Relaxed crystal structures

Dy3Rh4Ge13 (Pm-3n), relaxed in r2SCAN:
{"group": "Pm-3n", "cell": {"a": 8.952}, "sites": [["Dy", "6c", 0.25, 0, 0.5], ["Rh", "8e", 0.25, 0.25, 0.25], ["Ge", "2a", 0, 0, 0], ["Ge", "24k", 0, 0.1465, 0.3087]]}

Ca3Rh4Ge13 (Pm-3n), relaxed in r2SCAN:
{"group": "Pm-3n", "cell": {"a": 9.022}, "sites": [["Ca", "6c", 0.25, 0, 0.5], ["Rh", "8e", 0.25, 0.25, 0.25], ["Ge", "2a", 0, 0, 0], ["Ge", "24k", 0, 0.144, 0.2969]]}

Nd3Os4Ge13 (Pm-3n), relaxed in r2SCAN:
{"group": "Pm-3n", "cell": {"a": 9.124}, "sites": [["Nd", "6c", 0.25, 0, 0.5], ["Os", "8e", 0.25, 0.25, 0.25], ["Ge", "2a", 0, 0, 0], ["Ge", "24k", 0, 0.1443, 0.291]]}

CaRhGe3 (Pm-3n), relaxed in r2SCAN:
{"group": "Pm-3n", "cell": {"a": 9.015}, "sites": [["Ca", "6c", 0.25, 0, 0.5], ["Rh", "8e", 0.25, 0.25, 0.25], ["Ca", "2a", 0, 0, 0], ["Ge", "24k", 0, 0.1561, 0.3283]]}

AcRuGe3 (Pm-3n), relaxed in r2SCAN:
{"group": "Pm-3n", "cell": {"a": 9.343}, "sites": [["Ac", "6c", 0.25, 0, 0.5], ["Ru", "8e", 0.25, 0.25, 0.25], ["Ac", "2a", 0, 0, 0], ["Ge", "24k", 0, 0.1618, 0.3242]]}

CaNiGe3 (Pm-3n), relaxed in r2SCAN:
{"group": "Pm-3n", "cell": {"a": 8.885}, "sites": [["Ca", "6c", 0.25, 0, 0.5], ["Ni", "8e", 0.25, 0.25, 0.25], ["Ca", "2a", 0, 0, 0], ["Ge", "24k", 0, 0.1577, 0.3259]]}

CaCoGe3 (Pm-3n), relaxed in r2SCAN:
{"group": "Pm-3n", "cell": {"a": 8.793}, "sites": [["Ca", "6c", 0.25, 0, 0.5], ["Co", "8e", 0.25, 0.25, 0.25], ["Ca", "2a", 0, 0, 0], ["Ge", "24k", 0, 0.1611, 0.3209]]}

AcTcGe3 (Pm-3n), relaxed in r2SCAN:
{"group": "Pm-3n", "cell": {"a": 9.389}, "sites": [["Ac", "6c", 0.25, 0, 0.5], ["Tc", "8e", 0.25, 0.25, 0.25], ["Ac", "2a", 0, 0, 0], ["Ge", "24k", 0, 0.1619, 0.3223]]}

Ca3Pt4Ge13 (Pm-3n), relaxed in r2SCAN:
{"group": "Pm-3n", "cell": {"a": 9.087}, "sites": [["Ca", "6c", 0.25, 0, 0.5], ["Pt", "8e", 0.25, 0.25, 0.25], ["Ge", "2a", 0, 0, 0], ["Ge", "24k", 0, 0.1422, 0.3076]]}

LaRuGe3 (Pm-3n), relaxed in r2SCAN:
{"group": "Pm-3n", "cell": {"a": 9.175}, "sites": [["La", "6c", 0.25, 0, 0.5], ["Ru", "8e", 0.25, 0.25, 0.25], ["La", "2a", 0, 0, 0], ["Ge", "24k", 0, 0.1591, 0.3247]]}

CaPdGe3 (Pm-3n), relaxed in r2SCAN:
{"group": "Pm-3n", "cell": {"a": 9.157}, "sites": [["Ca", "6c", 0.25, 0, 0.5], ["Pd", "8e", 0.25, 0.25, 0.25], ["Ca", "2a", 0, 0, 0], ["Ge", "24k", 0, 0.1528, 0.3377]]}

CaRuGe3 (Pm-3n), relaxed in r2SCAN:
{"group": "Pm-3n", "cell": {"a": 9.011}, "sites": [["Ca", "6c", 0.25, 0, 0.5], ["Ru", "8e", 0.25, 0.25, 0.25], ["Ca", "2a", 0, 0, 0], ["Ge", "24k", 0, 0.1579, 0.3257]]}

LaRhGe3 (Pm-3n), relaxed in r2SCAN:
{"group": "Pm-3n", "cell": {"a": 9.172}, "sites": [["La", "6c", 0.25, 0, 0.5], ["Rh", "8e", 0.25, 0.25, 0.25], ["La", "2a", 0, 0, 0], ["Ge", "24k", 0, 0.1543, 0.3275]]}

CaRhGe3 (Pm-3n), relaxed in PBEsol:
{"group": "Pm-3n", "cell": {"a": 8.954}, "sites": [["Ca", "6c", 0.25, 0, 0.5], ["Rh", "8e", 0.25, 0.25, 0.25], ["Ca", "2a", 0, 0, 0], ["Ge", "24k", 0, 0.1544, 0.3268]]}

Ca3Ir4Ge13 (Pm-3n), relaxed in r2SCAN:
{"group": "Pm-3n", "cell": {"a": 9.042}, "sites": [["Ca", "6c", 0.25, 0, 0.5], ["Ir", "8e", 0.25, 0.25, 0.25], ["Ge", "2a", 0, 0, 0], ["Ge", "24k", 0, 0.1417, 0.295]]}

Ac3Ru4Ge13 (Pm-3n), relaxed in r2SCAN:
{"group": "Pm-3n", "cell": {"a": 9.295}, "sites": [["Ac", "6c", 0.25, 0, 0.5], ["Ru", "8e", 0.25, 0.25, 0.25], ["Ge", "2a", 0, 0, 0], ["Ge", "24k", 0, 0.1437, 0.2818]]}

AcOsGe3 (Pm-3n), relaxed in r2SCAN:
{"group": "Pm-3n", "cell": {"a": 9.345}, "sites": [["Ac", "6c", 0.25, 0, 0.5], ["Os", "8e", 0.25, 0.25, 0.25], ["Ac", "2a", 0, 0, 0], ["Ge", "24k", 0, 0.1591, 0.3225]]}

CaIrGe3 (Pm-3n), relaxed in r2SCAN:
{"group": "Pm-3n", "cell": {"a": 9.019}, "sites": [["Ca", "6c", 0.25, 0, 0.5], ["Ir", "8e", 0.25, 0.25, 0.25], ["Ca", "2a", 0, 0, 0], ["Ge", "24k", 0, 0.1538, 0.327]]}
